Relaxed structures from a DFT study of interstitial H in amorphous In-Ga-Zn oxide (In:Ga:Zn = 2:1:2)

They can include metastable forms and reference structures, such as a clean host or a free molecule. Learned potentials proposed many of the starting structures, and made any amorphous part.

A periodic cell (Ga14HIn28O91Zn28, charge +1), relaxed in r2SCAN:
162
Lattice="12.7405 0 0 0 12.7405 0 0 0 12.7405" pbc="T T T"
O 5.98 7.236 0.092
Ga 3.248 1.43 0.313
Ga 8.072 11.694 0.302
O 2.211 12.61 0.391
O 1.328 9.618 0.555
In 1.649 4.797 0.68
O 11.883 12 0.672
O 12.599 3.667 0.827
In 11.053 5.382 0.772
Zn 4.252 7.732 0.944
O 9.738 7.198 1.035
Ga 8.367 2.564 1.119
O 3.047 3.169 1.089
O 0.366 6.481 1.079
O 7.809 0.533 1.277
O 10.129 1.871 1.27
In 7.73 6.442 1.297
In 4.836 4.332 1.425
O 3.408 5.988 1.375
O 9.371 10.893 1.383
H 5.453 11.092 1.397
O 9.027 4.434 1.61
O 6.519 2.821 1.801
In 5.87 0.791 1.913
In 0.189 10.683 1.983
O 7.568 8.471 2.115
In 10.19 0.029 2.227
In 9.603 8.957 2.208
O 3.832 0.994 2.297
O 5.317 11.361 2.331
O 6.345 5.464 2.478
O 11.738 8.952 2.457
O 4.413 8.463 2.742
In 12.581 3.441 2.93
O 11.378 5.227 2.879
Zn 12.649 7.091 2.89
Zn 3.398 11.98 2.951
O 1.696 4.421 3.109
O 0.909 1.666 3.199
O 1.884 10.819 3.294
In 2.794 2.53 3.374
Ga 6.654 3.882 3.433
Ga 9.765 4.187 3.37
In 2.991 6.028 3.447
In 6.19 9.304 3.398
O 11.623 11.707 3.383
Zn 2.822 9.119 3.548
O 4.598 3.674 3.567
O 1.678 7.585 3.705
O 8.283 3.042 3.764
O 8.987 0.08 3.969
O 10.941 2.766 4.008
Zn 12.691 0.343 4.081
O 9.537 9.19 4.36
Zn 11.523 9.302 4.476
Zn 8.907 11.053 4.643
O 9.429 5.52 4.706
O 6.9 10.745 4.739
O 12.101 7.349 4.767
O 3.682 12.148 4.877
O 6.09 1.408 5.018
O 6.558 7.972 5.101
In 8.232 1.492 5.233
O 6.529 4.348 5.257
O 3.748 5.973 5.301
Ga 11.04 6.075 5.474
O 2.868 2.424 5.591
Zn 1.055 7.958 5.644
In 1.983 11.12 5.59
In 5.599 12.177 5.611
In 4.87 3.009 5.702
O 2.925 9.225 5.683
O 0.149 9.86 5.714
O 0.451 12.646 5.848
Zn 11.166 2.868 5.889
In 5.718 6.184 5.939
In 8.56 7.923 5.857
Zn 8.34 4.558 6.038
O 11.91 4.697 6.263
O 9.927 11.343 6.356
O 9.257 2.87 6.515
Zn 6.114 9.225 6.638
O 10.262 7.198 6.733
Zn 2.831 5.328 6.837
In 1.635 1.338 6.9
O 7.48 0.072 7.019
O 7.655 6.181 6.97
In 11.868 11.15 7.061
O 12.454 2.34 7.222
O 5.388 10.846 7.189
O 4.702 4.496 7.26
O 1.896 7.163 7.338
Ga 3.222 8.444 7.317
O 7.969 9.384 7.331
O 4.967 7.65 7.38
Ga 8.461 11.217 7.424
O 2.248 11.903 7.593
Ga 12.724 4.232 7.862
O 6.906 2.763 8.073
O 4.672 0.696 8.199
O 1.785 4.513 8.163
Ga 6.466 0.971 8.368
Zn 8.853 2.891 8.445
In 11.169 7.702 8.468
O 11.976 9.53 8.482
In 4.011 11.35 8.587
Ga 5.703 4.027 8.707
O 12.101 12.307 8.734
Zn 8.273 6.121 8.808
O 12.274 6.01 8.878
O 3.298 9.392 8.875
O 1.711 1.471 9.001
In 11.693 1.505 9.178
Ga 5.268 7.221 9.156
O 8.69 11.144 9.219
O 9.621 1.37 9.334
Zn 1.245 12.28 9.251
O 12.241 3.51 9.548
O 9.14 4.502 9.504
O 6.33 5.656 9.462
In 1.604 6.227 9.499
O 9.336 7.611 9.51
Zn 8.126 9.264 9.522
Zn 3.577 1.468 9.669
O 6.25 8.562 9.894
O 4.867 3.031 9.973
O 3.707 6.667 9.953
O 6.923 0.516 10.119
Ga 8.735 12.729 10.146
Zn 12.727 9.803 10.184
Zn 11.366 5.023 10.393
Zn 1.091 2.82 10.618
O 1.208 8.057 10.616
Zn 3.145 8.467 10.585
O 3.925 11.848 10.62
O 1.054 11.255 10.852
Zn 3.571 4.045 11.122
O 1.782 4.792 11.23
O 12.423 1.473 11.268
Ga 8.806 4.249 11.328
Zn 5.591 12.437 11.338
O 2.779 2.136 11.364
Zn 6.229 5.868 11.467
Zn 6.013 2.59 11.608
In 9.683 7.738 11.643
O 8.342 9.302 11.627
O 11.42 6.535 11.665
O 11.361 9.294 11.652
O 9.316 12.237 11.786
O 10.52 4.016 11.905
O 8.173 5.91 11.882
In 6.283 9.108 11.935
O 7.875 2.846 12.028
O 5.21 4.392 12.147
In 2.7 10.827 12.141
O 4.045 9.146 12.194
Zn 0.454 12.727 12.185
Zn 10.673 10.937 12.309
In 0.177 8.033 12.464
O 5.106 1.143 12.616
Zn 11.371 2.366 12.61
O 6.389 11.123 12.571

A periodic cell (Ga14HIn28O91Zn28, charge +1), relaxed in HSE06:
162
Lattice="12.7405 0 0 0 12.7405 0 0 0 12.7405" pbc="T T T"
O 5.986 7.257 0.094
Ga 3.239 1.437 0.297
Ga 8.068 11.687 0.308
O 2.221 12.611 0.361
O 1.305 9.626 0.537
In 1.648 4.806 0.681
O 11.891 11.973 0.658
O 12.604 3.676 0.828
In 11.049 5.384 0.772
O 9.725 7.201 1.039
Zn 4.263 7.738 0.964
Ga 8.372 2.558 1.115
O 3.046 3.183 1.067
O 0.38 6.489 1.067
O 7.798 0.522 1.274
O 10.121 1.841 1.265
In 7.726 6.456 1.295
In 4.827 4.332 1.433
O 3.412 5.988 1.409
O 9.361 10.883 1.395
H 5.464 11.109 1.381
O 9.037 4.413 1.62
O 6.531 2.804 1.81
In 5.853 0.795 1.863
In 0.181 10.675 1.982
In 10.176 0.018 2.231
O 7.583 8.448 2.16
In 9.602 8.95 2.22
O 3.823 1.008 2.277
O 5.322 11.407 2.301
O 6.355 5.446 2.449
O 11.729 8.956 2.471
O 4.431 8.532 2.733
In 12.584 3.449 2.919
O 11.388 5.237 2.855
Zn 12.648 7.091 2.885
Zn 3.405 11.982 2.936
O 1.698 4.408 3.111
O 0.91 1.686 3.195
O 1.878 10.822 3.28
In 2.792 2.523 3.369
Ga 6.66 3.882 3.423
Ga 9.775 4.194 3.371
In 6.208 9.297 3.415
O 11.63 11.737 3.351
In 2.963 6.009 3.463
O 4.6 3.65 3.552
Zn 2.821 9.121 3.551
O 1.687 7.58 3.7
O 8.283 3.065 3.801
O 9.004 0.096 3.988
O 10.959 2.805 4.013
Zn 12.709 0.345 4.073
O 9.53 9.188 4.366
Zn 11.515 9.274 4.492
O 9.452 5.52 4.707
O 6.896 10.759 4.719
Zn 8.906 11.063 4.655
O 12.117 7.336 4.776
O 3.693 12.122 4.859
O 6.09 1.413 5.097
O 6.562 7.98 5.118
In 8.221 1.496 5.236
O 6.509 4.368 5.239
O 3.766 5.944 5.288
Ga 11.038 6.089 5.493
O 2.876 2.404 5.582
Zn 1.062 7.974 5.643
In 1.991 11.128 5.586
In 5.595 12.171 5.601
In 4.86 3.026 5.684
O 2.9 9.226 5.689
O 0.143 9.876 5.713
O 0.475 12.649 5.837
Zn 11.146 2.896 5.903
In 5.723 6.193 5.935
In 8.554 7.94 5.872
Zn 8.33 4.554 6.003
O 11.882 4.715 6.306
O 9.936 11.32 6.366
O 9.24 2.863 6.52
O 10.266 7.239 6.725
Zn 6.109 9.226 6.667
In 1.625 1.343 6.888
Zn 2.85 5.349 6.859
O 7.492 0.055 7.036
O 7.661 6.181 6.961
In 11.869 11.137 7.063
O 12.458 2.349 7.22
O 5.358 10.85 7.167
O 4.711 4.484 7.255
O 1.905 7.163 7.333
Ga 3.217 8.449 7.319
O 7.962 9.392 7.333
O 4.959 7.644 7.375
Ga 8.475 11.216 7.438
O 2.263 11.902 7.582
Ga 12.729 4.231 7.873
O 6.909 2.754 8.106
O 4.684 0.682 8.23
O 1.778 4.533 8.174
Ga 6.473 0.959 8.369
Zn 8.853 2.876 8.458
In 11.161 7.7 8.473
O 11.968 9.521 8.483
In 4.01 11.352 8.587
Ga 5.708 4.026 8.705
O 12.114 12.324 8.698
Zn 8.271 6.108 8.807
O 12.272 6.026 8.898
O 3.307 9.394 8.867
O 1.717 1.475 8.977
Ga 5.261 7.216 9.149
In 11.699 1.505 9.176
O 8.716 11.131 9.224
Zn 1.249 12.282 9.23
O 9.638 1.357 9.342
O 12.236 3.507 9.546
O 9.132 4.494 9.519
O 6.321 5.659 9.462
In 1.597 6.226 9.511
O 9.342 7.598 9.515
Zn 8.131 9.256 9.537
Zn 3.576 1.511 9.64
O 3.697 6.669 9.935
O 6.238 8.556 9.888
O 4.866 3.055 9.977
O 6.937 0.489 10.111
Ga 8.744 12.716 10.147
Zn 12.728 9.79 10.184
Zn 11.359 5.022 10.397
Zn 1.085 2.819 10.622
O 1.206 8.046 10.62
Zn 3.143 8.465 10.575
O 3.941 11.789 10.622
O 1.062 11.25 10.829
Zn 3.568 4.046 11.141
O 1.783 4.803 11.243
O 12.421 1.469 11.263
Ga 8.806 4.25 11.341
Zn 5.591 12.426 11.328
O 2.777 2.143 11.351
Zn 6.228 5.873 11.477
Zn 6.009 2.607 11.614
In 9.681 7.73 11.649
O 8.324 9.264 11.627
O 11.405 6.53 11.684
O 11.358 9.276 11.651
O 9.306 12.208 11.786
O 10.518 4.019 11.916
O 8.167 5.903 11.899
In 6.263 9.111 11.915
O 7.872 2.851 12.034
In 2.69 10.823 12.132
O 5.207 4.402 12.165
O 4.027 9.142 12.191
Zn 0.45 12.71 12.172
Zn 10.669 10.921 12.316
In 0.176 8.03 12.458
O 5.096 1.147 12.591
Zn 11.372 2.369 12.615
O 6.397 11.108 12.563

A periodic cell (Ga14HIn28O91Zn28, charge +1), relaxed in r2SCAN:
162
Lattice="12.7405 0 0 0 12.7405 0 0 0 12.7405" pbc="T T T"
O 5.951 7.222 0.098
Ga 3.273 1.413 0.329
Ga 8.115 11.686 0.277
O 2.24 12.588 0.398
O 1.325 9.623 0.574
In 1.628 4.753 0.741
O 11.913 12.061 0.719
O 12.58 3.633 0.818
In 11.08 5.359 0.799
Zn 4.229 7.715 0.973
Ga 8.358 2.532 1.089
O 3.068 3.157 1.093
O 0.304 6.457 1.139
O 9.768 7.169 1.067
O 7.834 0.551 1.21
O 10.141 1.919 1.32
In 7.7 6.468 1.269
In 4.833 4.339 1.446
O 3.371 5.972 1.433
O 9.407 10.915 1.384
H 5.489 11.078 1.415
O 8.92 4.508 1.523
In 5.907 0.756 1.904
O 6.548 2.793 1.862
In 0.252 10.765 2.022
O 7.593 8.489 2.078
In 9.635 8.966 2.186
In 10.228 0.054 2.292
O 3.878 0.977 2.288
O 5.375 11.364 2.347
O 11.779 9.005 2.417
O 6.35 5.452 2.497
O 4.464 8.526 2.707
In 12.499 3.169 2.888
Zn 0.031 7.275 2.865
O 11.289 4.903 2.956
Zn 3.422 11.98 2.966
O 0.987 1.472 3.085
O 1.594 4.323 3.097
Ga 9.555 4.422 3.278
O 1.95 10.776 3.314
In 2.772 2.466 3.373
In 6.233 9.312 3.389
O 11.622 11.654 3.446
Ga 6.65 3.861 3.452
In 2.922 5.877 3.508
O 4.548 3.687 3.58
Zn 2.913 9.081 3.629
O 8.381 3.103 3.793
O 1.752 7.557 3.767
O 8.87 0.055 3.918
Zn 12.479 0.483 4.227
O 11.224 2.054 4.153
O 9.551 9.198 4.333
Zn 11.533 9.423 4.431
Zn 8.904 11.043 4.639
O 9.355 5.676 4.683
O 12.092 7.348 4.681
O 6.9 10.719 4.782
O 3.708 12.186 4.892
O 6.133 1.436 5.022
O 6.58 7.954 5.083
In 8.284 1.486 5.247
O 6.538 4.33 5.258
O 3.75 5.964 5.328
Ga 11.058 6.077 5.427
O 2.859 2.414 5.598
In 1.989 11.144 5.57
In 5.624 12.194 5.625
In 4.859 2.997 5.708
Zn 1.021 7.958 5.661
O 2.981 9.272 5.699
O 0.165 9.838 5.718
In 8.588 7.891 5.822
Zn 11.189 2.805 5.882
In 5.729 6.182 5.936
O 0.457 12.624 5.889
Zn 8.355 4.569 6.045
O 11.846 4.659 6.24
O 9.945 11.361 6.34
O 9.278 2.896 6.509
Zn 6.145 9.239 6.604
O 10.307 7.202 6.704
In 1.651 1.322 6.923
Zn 2.844 5.338 6.875
O 7.514 0.08 7.017
O 7.667 6.17 6.978
In 11.885 11.144 7.071
O 5.454 10.862 7.218
O 12.487 2.347 7.258
O 4.712 4.481 7.265
O 1.887 7.179 7.328
Ga 3.228 8.448 7.312
O 8.004 9.362 7.309
O 4.979 7.655 7.369
Ga 8.475 11.199 7.41
O 2.275 11.897 7.602
Ga 12.707 4.233 7.859
O 6.932 2.766 8.102
O 4.696 0.705 8.202
O 1.769 4.525 8.173
Ga 6.492 0.968 8.372
Zn 8.878 2.9 8.456
In 11.171 7.702 8.457
O 11.992 9.524 8.491
In 4.039 11.342 8.585
Ga 5.709 4.019 8.716
Zn 8.272 6.127 8.822
O 12.113 12.292 8.755
O 12.268 6.004 8.87
O 3.319 9.384 8.879
O 1.724 1.457 9.025
Ga 5.267 7.228 9.146
In 11.72 1.499 9.183
O 8.706 11.126 9.205
O 9.644 1.363 9.317
Zn 1.264 12.258 9.257
O 9.158 4.513 9.517
O 6.327 5.657 9.46
In 1.59 6.213 9.533
O 9.35 7.612 9.514
Zn 8.131 9.255 9.526
O 12.245 3.515 9.566
Zn 3.59 1.451 9.687
O 3.704 6.66 9.939
O 6.26 8.55 9.905
O 4.862 3.036 9.985
O 6.953 0.498 10.117
Ga 8.768 12.713 10.128
Zn 12.721 9.803 10.202
Zn 11.354 5.023 10.397
Zn 1.097 2.818 10.633
O 1.208 8.044 10.646
Zn 3.145 8.457 10.585
O 3.942 11.846 10.619
O 1.06 11.248 10.869
Zn 3.566 4.029 11.162
O 12.425 1.465 11.274
Ga 8.797 4.28 11.341
O 1.781 4.788 11.274
Zn 5.614 12.429 11.336
O 2.784 2.121 11.382
Zn 6.207 5.871 11.455
Zn 6.011 2.588 11.6
O 8.344 9.285 11.644
O 11.437 6.531 11.678
In 9.7 7.735 11.653
O 11.366 9.303 11.678
O 9.364 12.23 11.766
O 10.506 4.023 11.925
O 8.162 5.952 11.853
In 6.282 9.101 11.948
O 7.87 2.861 12.019
In 2.712 10.809 12.144
Zn 0.49 0.002 12.199
O 5.217 4.389 12.171
O 4.046 9.13 12.196
Zn 10.734 10.964 12.358
In 0.172 8.037 12.497
O 5.131 1.139 12.612
Zn 11.341 2.349 12.585
O 6.419 11.121 12.57

A periodic cell (Ga14HIn28O91Zn28, charge +1), relaxed in HSE06:
162
Lattice="12.7405 0 0 0 12.7405 0 0 0 12.7405" pbc="T T T"
O 5.965 7.242 0.102
Ga 3.264 1.42 0.312
Ga 8.105 11.673 0.283
O 2.248 12.591 0.368
O 1.294 9.632 0.566
In 1.633 4.766 0.743
O 11.914 12.029 0.693
O 12.594 3.646 0.823
In 11.085 5.367 0.797
Zn 4.246 7.721 0.987
Ga 8.354 2.525 1.085
O 3.071 3.173 1.071
O 0.313 6.47 1.126
O 9.763 7.174 1.068
O 7.821 0.533 1.21
O 10.124 1.894 1.311
In 7.705 6.466 1.273
O 9.39 10.898 1.393
H 5.496 11.084 1.401
In 4.826 4.338 1.452
O 8.916 4.495 1.537
O 3.379 5.975 1.452
In 5.887 0.757 1.852
O 6.558 2.773 1.865
In 0.227 10.764 2.029
O 7.608 8.454 2.127
In 9.631 8.957 2.202
In 10.203 0.046 2.281
O 3.871 0.99 2.264
O 5.371 11.394 2.318
O 6.352 5.435 2.472
O 11.764 9.011 2.454
O 4.476 8.564 2.711
In 12.528 3.201 2.89
O 11.293 4.911 2.921
Zn 0.038 7.284 2.859
Zn 3.423 11.986 2.947
O 0.999 1.509 3.083
O 1.618 4.333 3.096
Ga 9.576 4.401 3.277
O 1.936 10.787 3.298
In 2.783 2.468 3.37
Ga 6.656 3.859 3.439
In 6.247 9.296 3.405
O 11.624 11.72 3.405
In 2.914 5.892 3.51
O 4.568 3.651 3.566
Zn 2.909 9.101 3.618
O 8.375 3.114 3.818
O 1.763 7.566 3.75
O 8.894 0.074 3.943
Zn 12.476 0.524 4.217
O 11.255 2.129 4.161
O 9.539 9.189 4.344
Zn 11.516 9.341 4.473
Zn 8.907 11.053 4.65
O 9.39 5.647 4.689
O 12.119 7.322 4.692
O 6.896 10.727 4.759
O 3.716 12.158 4.869
O 6.129 1.436 5.103
O 6.583 7.955 5.102
O 6.525 4.345 5.242
In 8.266 1.489 5.255
O 3.772 5.921 5.308
Ga 11.058 6.085 5.452
O 2.87 2.395 5.594
In 1.987 11.158 5.555
In 5.618 12.183 5.609
In 4.851 3.014 5.693
Zn 1.047 7.981 5.654
O 2.94 9.271 5.7
O 0.153 9.853 5.715
In 8.578 7.907 5.846
Zn 11.177 2.828 5.906
In 5.736 6.184 5.933
O 0.469 12.634 5.87
Zn 8.348 4.56 6.018
O 11.833 4.677 6.284
O 9.953 11.333 6.352
O 9.26 2.881 6.518
Zn 6.138 9.239 6.63
O 10.315 7.248 6.692
In 1.638 1.326 6.911
Zn 2.862 5.36 6.892
O 7.523 0.06 7.035
O 7.676 6.168 6.972
In 11.889 11.142 7.067
O 5.41 10.862 7.189
O 12.49 2.356 7.268
O 4.725 4.473 7.261
O 1.903 7.178 7.317
Ga 3.225 8.457 7.312
O 7.991 9.371 7.314
O 4.971 7.647 7.362
Ga 8.49 11.197 7.425
O 2.281 11.899 7.584
Ga 12.716 4.235 7.875
O 6.933 2.754 8.134
O 4.704 0.69 8.235
O 1.767 4.548 8.186
Ga 6.497 0.954 8.373
Zn 8.876 2.882 8.472
In 11.166 7.703 8.46
O 11.982 9.52 8.488
In 4.029 11.348 8.582
Ga 5.715 4.019 8.714
O 12.124 12.311 8.721
Zn 8.271 6.112 8.825
O 12.269 6.021 8.888
O 3.325 9.388 8.87
O 1.73 1.46 9.002
Ga 5.261 7.222 9.137
In 11.726 1.501 9.188
O 8.728 11.114 9.212
Zn 1.266 12.262 9.238
O 9.661 1.351 9.332
O 9.153 4.503 9.534
O 6.32 5.659 9.461
In 1.587 6.211 9.547
O 9.358 7.599 9.516
Zn 8.138 9.248 9.541
O 12.243 3.517 9.57
Zn 3.587 1.498 9.657
O 3.697 6.665 9.922
O 6.248 8.543 9.898
O 4.861 3.06 9.989
O 6.962 0.472 10.11
Ga 8.772 12.701 10.131
Zn 12.72 9.793 10.197
Zn 11.347 5.024 10.4
Zn 1.091 2.821 10.642
O 1.208 8.035 10.648
Zn 3.146 8.458 10.572
O 3.953 11.782 10.621
O 1.067 11.242 10.845
Zn 3.566 4.033 11.181
O 12.425 1.466 11.273
O 1.784 4.803 11.289
Zn 5.609 12.413 11.323
O 2.782 2.131 11.37
Ga 8.802 4.278 11.358
Zn 6.212 5.875 11.466
Zn 6.006 2.603 11.604
O 8.326 9.248 11.642
O 11.425 6.529 11.692
In 9.697 7.726 11.658
O 11.361 9.283 11.672
O 9.347 12.2 11.767
O 10.507 4.029 11.941
O 8.161 5.942 11.869
In 6.263 9.101 11.926
O 7.867 2.863 12.022
In 2.697 10.804 12.14
O 5.219 4.399 12.186
O 4.027 9.126 12.196
Zn 0.483 12.723 12.186
Zn 10.722 10.943 12.356
In 0.172 8.037 12.484
O 5.12 1.139 12.585
Zn 11.349 2.358 12.598
O 6.421 11.101 12.562

A periodic cell (Ga14HIn28O91Zn28, charge +1), relaxed in r2SCAN:
162
Lattice="12.7405 0 0 0 12.7405 0 0 0 12.7405" pbc="T T T"
O 5.92 7.237 0.101
Ga 8.11 11.637 0.203
Ga 3.288 1.432 0.308
O 2.16 12.654 0.394
O 1.301 9.631 0.563
In 1.641 4.759 0.671
O 11.906 12.064 0.703
O 12.606 3.616 0.805
In 11.054 5.383 0.776
Zn 4.212 7.723 0.995
Ga 8.328 2.521 1.099
O 3.045 3.165 1.106
O 0.31 6.435 1.116
O 9.741 7.173 1.058
O 7.887 0.505 1.2
O 10.141 1.955 1.331
In 7.663 6.488 1.272
O 9.403 10.883 1.329
In 4.838 4.314 1.437
O 8.882 4.512 1.515
O 3.358 5.954 1.451
In 5.913 0.601 1.872
O 6.524 2.705 1.893
In 0.204 10.723 2.019
H 1.166 0.846 2.111
O 7.579 8.521 2.06
In 10.131 0.037 2.199
O 3.831 0.958 2.229
In 9.627 8.96 2.184
O 11.776 8.961 2.427
O 6.349 5.411 2.487
O 4.482 8.655 2.648
O 0.984 1.328 2.937
In 12.477 3.23 2.855
O 11.255 4.94 2.909
Zn 0.048 7.244 2.852
O 5.435 11.574 2.96
Zn 3.452 11.955 3.021
O 1.584 4.199 3.19
Ga 9.52 4.459 3.264
In 6.252 9.471 3.333
O 1.928 10.773 3.291
In 2.835 2.426 3.392
O 11.542 11.653 3.38
Ga 6.642 3.815 3.454
In 2.909 5.789 3.522
O 4.532 3.711 3.585
Zn 2.907 9.063 3.589
O 1.78 7.512 3.73
O 8.394 3.104 3.811
O 8.94 0.099 3.954
O 11.381 2.125 4.186
Zn 12.282 0.417 4.284
O 9.572 9.178 4.321
Zn 11.527 9.302 4.474
Zn 9.016 11.066 4.635
O 9.354 5.688 4.685
O 12.141 7.303 4.686
O 7.067 10.651 4.905
O 3.497 12.419 4.948
O 6.104 1.444 5.044
O 6.56 7.973 5.028
In 8.238 1.474 5.294
O 6.521 4.332 5.251
O 3.742 5.993 5.329
In 5.546 12.129 5.253
Ga 11.032 6.11 5.456
In 1.936 11.146 5.546
O 2.814 2.476 5.581
Zn 1.07 7.954 5.645
In 4.848 2.995 5.744
O 2.936 9.271 5.661
O 0.148 9.83 5.715
In 8.54 7.936 5.817
Zn 11.167 2.851 5.919
In 5.731 6.215 5.898
O 0.403 12.636 5.874
Zn 8.337 4.573 6.032
O 11.806 4.695 6.281
O 9.969 11.328 6.362
O 9.272 2.907 6.511
Zn 6.146 9.322 6.524
O 10.3 7.302 6.672
In 1.66 1.302 6.905
Zn 2.856 5.356 6.883
O 7.574 0.116 7.03
O 7.666 6.184 6.963
O 5.304 10.93 6.984
In 11.892 11.13 7.102
O 12.502 2.363 7.252
O 4.701 4.494 7.264
O 1.917 7.205 7.335
O 4.998 7.689 7.347
Ga 3.257 8.482 7.287
O 7.957 9.371 7.348
Ga 8.459 11.207 7.385
O 2.211 11.902 7.592
Ga 12.713 4.249 7.864
O 6.916 2.781 8.066
O 4.671 0.744 8.213
O 1.767 4.552 8.177
Ga 6.478 0.967 8.314
Zn 8.855 2.916 8.458
In 11.136 7.718 8.464
O 12.01 9.515 8.498
In 4.035 11.399 8.501
Ga 5.712 4.038 8.707
Zn 8.248 6.143 8.818
O 3.349 9.431 8.847
O 12.101 12.301 8.774
O 12.26 6.035 8.869
O 1.722 1.47 9.017
Ga 5.267 7.265 9.126
In 11.712 1.518 9.161
O 8.697 11.139 9.189
O 9.642 1.398 9.323
Zn 1.258 12.276 9.267
O 9.136 4.53 9.525
O 6.315 5.681 9.452
In 1.592 6.262 9.502
O 9.321 7.629 9.52
Zn 8.091 9.281 9.527
O 12.235 3.538 9.561
Zn 3.588 1.45 9.705
O 3.703 6.698 9.922
O 6.239 8.57 9.937
O 4.868 3.058 9.978
O 6.94 0.516 10.078
Ga 8.756 12.732 10.095
Zn 12.738 9.795 10.202
Zn 11.333 5.044 10.381
Zn 1.099 2.829 10.6
O 1.215 8.071 10.639
Zn 3.155 8.508 10.553
O 3.906 11.881 10.577
O 1.056 11.253 10.87
Zn 3.575 4.063 11.118
O 1.788 4.813 11.24
O 12.406 1.493 11.255
Zn 5.599 12.43 11.286
O 2.786 2.158 11.377
Ga 8.776 4.296 11.352
Zn 6.183 5.899 11.447
Zn 6.008 2.585 11.585
O 11.415 6.552 11.671
In 9.668 7.762 11.653
O 8.315 9.326 11.661
O 11.357 9.302 11.665
O 9.373 12.243 11.731
O 10.496 4.044 11.922
O 8.139 5.969 11.855
O 7.859 2.866 12.028
In 6.241 9.141 11.985
Zn 0.434 12.734 12.133
O 5.213 4.397 12.166
O 4.011 9.157 12.19
In 2.703 10.848 12.162
Zn 10.734 10.97 12.317
In 0.166 8.035 12.482
O 5.132 1.129 12.598
Zn 11.315 2.362 12.565
O 6.39 11.168 12.559

A periodic cell (Ga14HIn28O91Zn28, charge +1), relaxed in HSE06:
162
Lattice="12.7405 0 0 0 12.7405 0 0 0 12.7405" pbc="T T T"
O 5.927 7.255 0.098
Ga 8.097 11.634 0.216
Ga 3.283 1.436 0.302
O 2.172 12.649 0.372
O 1.279 9.635 0.549
In 1.642 4.772 0.66
O 11.908 12.034 0.678
O 12.62 3.628 0.824
In 11.054 5.392 0.78
Zn 4.223 7.734 1
Ga 8.325 2.513 1.097
O 3.041 3.182 1.092
O 0.316 6.447 1.107
O 9.733 7.177 1.062
O 7.867 0.487 1.209
O 10.122 1.924 1.322
In 7.662 6.491 1.272
O 9.386 10.871 1.343
In 4.824 4.318 1.446
O 8.878 4.503 1.528
O 3.354 5.957 1.468
In 5.897 0.609 1.859
O 6.539 2.689 1.896
In 0.19 10.724 2.013
H 1.167 0.876 2.112
O 7.585 8.497 2.097
In 10.11 0.028 2.204
O 3.82 0.973 2.216
In 9.618 8.954 2.198
O 6.349 5.398 2.461
O 11.76 8.976 2.451
O 4.482 8.675 2.653
Zn 0.046 7.267 2.847
O 0.997 1.359 2.934
In 12.506 3.265 2.87
O 11.255 4.943 2.886
O 5.434 11.592 2.939
Zn 3.446 11.96 3.002
O 1.609 4.199 3.221
Ga 9.53 4.446 3.263
In 6.251 9.469 3.328
O 1.912 10.778 3.275
O 11.554 11.707 3.345
In 2.844 2.427 3.398
Ga 6.646 3.816 3.442
In 2.891 5.81 3.523
O 4.559 3.669 3.573
Zn 2.899 9.079 3.587
O 1.778 7.522 3.725
O 8.387 3.115 3.837
O 8.954 0.109 3.977
O 11.414 2.174 4.195
Zn 12.291 0.45 4.277
O 9.559 9.177 4.328
Zn 11.512 9.271 4.497
O 9.381 5.666 4.689
O 12.149 7.291 4.695
Zn 8.997 11.07 4.652
O 7.041 10.656 4.882
O 3.494 12.393 4.926
O 6.57 7.975 5.037
O 6.103 1.433 5.104
O 6.51 4.347 5.237
In 5.527 12.126 5.236
In 8.227 1.472 5.305
O 3.767 5.947 5.305
Ga 11.032 6.114 5.471
In 1.929 11.156 5.535
O 2.832 2.443 5.578
Zn 1.074 7.972 5.644
In 4.848 3.008 5.728
O 2.913 9.281 5.661
O 0.138 9.846 5.716
In 8.536 7.947 5.834
Zn 11.162 2.865 5.936
In 5.74 6.223 5.887
O 0.411 12.645 5.865
Zn 8.33 4.565 6.009
O 11.798 4.708 6.312
O 9.977 11.307 6.369
O 9.262 2.896 6.517
Zn 6.15 9.339 6.521
O 10.302 7.323 6.667
In 1.648 1.304 6.9
Zn 2.877 5.374 6.895
O 7.671 6.183 6.958
O 5.287 10.94 6.964
O 7.605 0.115 7.055
In 11.893 11.13 7.103
O 12.504 2.369 7.265
O 4.707 4.476 7.262
O 1.931 7.207 7.32
O 4.992 7.683 7.333
Ga 3.258 8.49 7.279
O 7.956 9.385 7.343
Ga 8.481 11.21 7.406
O 2.221 11.912 7.575
Ga 12.718 4.25 7.875
O 6.921 2.774 8.094
O 4.688 0.731 8.231
O 1.762 4.576 8.181
Ga 6.488 0.958 8.317
Zn 8.857 2.898 8.473
In 11.132 7.717 8.461
O 11.991 9.514 8.496
In 4.033 11.406 8.488
Ga 5.713 4.032 8.707
O 12.114 12.32 8.745
Zn 8.248 6.124 8.82
O 3.357 9.44 8.829
O 12.259 6.051 8.885
O 1.735 1.476 9.002
Ga 5.265 7.257 9.109
In 11.715 1.519 9.17
O 8.719 11.126 9.2
Zn 1.264 12.28 9.249
O 9.656 1.385 9.34
O 9.135 4.518 9.544
O 6.305 5.679 9.451
In 1.59 6.261 9.507
O 9.331 7.613 9.519
Zn 8.1 9.27 9.535
O 12.234 3.538 9.563
Zn 3.595 1.47 9.69
O 3.695 6.707 9.896
O 6.231 8.561 9.922
O 4.874 3.068 9.987
O 6.947 0.492 10.073
Ga 8.758 12.72 10.102
Zn 12.73 9.787 10.199
Zn 11.328 5.044 10.385
Zn 3.155 8.511 10.532
Zn 1.1 2.822 10.599
O 1.214 8.061 10.636
O 3.908 11.853 10.565
O 1.06 11.248 10.848
Zn 3.577 4.055 11.134
O 1.794 4.823 11.248
O 12.409 1.494 11.258
Zn 5.593 12.419 11.281
O 2.788 2.161 11.373
Ga 8.783 4.293 11.371
Zn 6.185 5.898 11.455
Zn 6.003 2.594 11.603
O 11.406 6.548 11.687
In 9.668 7.75 11.655
O 8.303 9.282 11.654
O 11.354 9.284 11.663
O 9.353 12.216 11.737
O 10.5 4.05 11.943
O 8.135 5.958 11.871
O 7.859 2.867 12.033
In 6.228 9.136 11.954
In 2.691 10.847 12.147
Zn 0.432 12.718 12.124
O 5.21 4.403 12.184
O 3.997 9.163 12.178
Zn 10.717 10.949 12.322
In 0.168 8.034 12.469
O 6.397 11.143 12.534
O 5.126 1.124 12.593
Zn 11.326 2.371 12.583
